Relaxed point defects in V2InN (P63/mmc)

Each is one defect in a periodic cell, named by the atoms that it adds and removes. Nearby atoms may have rearranged, and its site needn't be the most stable one. Unless it was free, the lattice is the bulk crystal's, which may come from another functional.

One In vacancy (In17N18V36), relaxed in r2SCAN:
71
Lattice="-9.3047 0 0 4.6524 -8.0581 0 0 0 13.0812" pbc="T T T"
N -4.652 -8.051 0.009
N -6.197 -5.376 0.009
N -3.108 -5.376 0.009
N 0 -5.365 0.012
N -4.652 -2.669 0.001
N -1.544 -2.69 0.012
N 1.544 -2.69 0.012
N -6.188 -0.009 0.001
N -3.116 -0.009 0.001
V -3.067 -7.183 0.92
V 3.067 -7.183 0.92
V -4.652 -4.437 0.92
V 0 -7.156 0.956
V -1.561 -4.482 0.95
V 1.561 -4.482 0.95
V -6.209 -1.794 0.956
V -3.096 -1.794 0.956
V 0 -1.779 0.95
In -1.645 -6.269 3.27
In 1.645 -6.269 3.27
In -6.155 -3.662 3.27
In -3.15 -3.662 3.27
In 0 -3.581 3.27
In -4.652 -0.895 3.27
In -7.8 -0.813 3.27
In -1.505 -0.813 3.27
V -3.067 -7.183 5.62
V 0 -7.156 5.585
V 3.067 -7.183 5.62
V -1.561 -4.482 5.59
V 1.561 -4.482 5.59
V -4.652 -4.437 5.62
V -6.209 -1.794 5.585
V -3.096 -1.794 5.585
V 0 -1.779 5.59
N -4.652 -8.051 6.532
N -6.197 -5.376 6.532
N -3.108 -5.376 6.532
N 0 -5.365 6.528
N -4.652 -2.669 6.54
N -1.544 -2.69 6.528
N 1.544 -2.69 6.528
N -6.188 -0.009 6.54
N -3.116 -0.009 6.54
V -4.652 -6.267 7.468
V -1.545 -6.263 7.484
V 1.545 -6.263 7.484
V -6.21 -3.578 7.484
V -3.095 -3.578 7.484
V 0 -3.581 7.48
V -7.755 -0.903 7.484
V -4.652 -0.895 7.492
V -1.55 -0.903 7.484
In -3.106 -7.16 9.811
In 0 -7.164 9.811
In 3.106 -7.16 9.811
In -4.652 -4.482 9.811
In -1.55 -4.476 9.811
In 1.55 -4.476 9.811
In -6.202 -1.79 9.811
In -3.103 -1.79 9.811
In 0 -1.792 9.811
V -1.545 -6.263 12.137
V 1.545 -6.263 12.137
V -6.21 -3.578 12.137
V -3.095 -3.578 12.137
V 0 -3.581 12.142
V -7.755 -0.903 12.137
V -4.652 -0.895 12.13
V -1.55 -0.903 12.137
V -4.652 -6.267 12.154
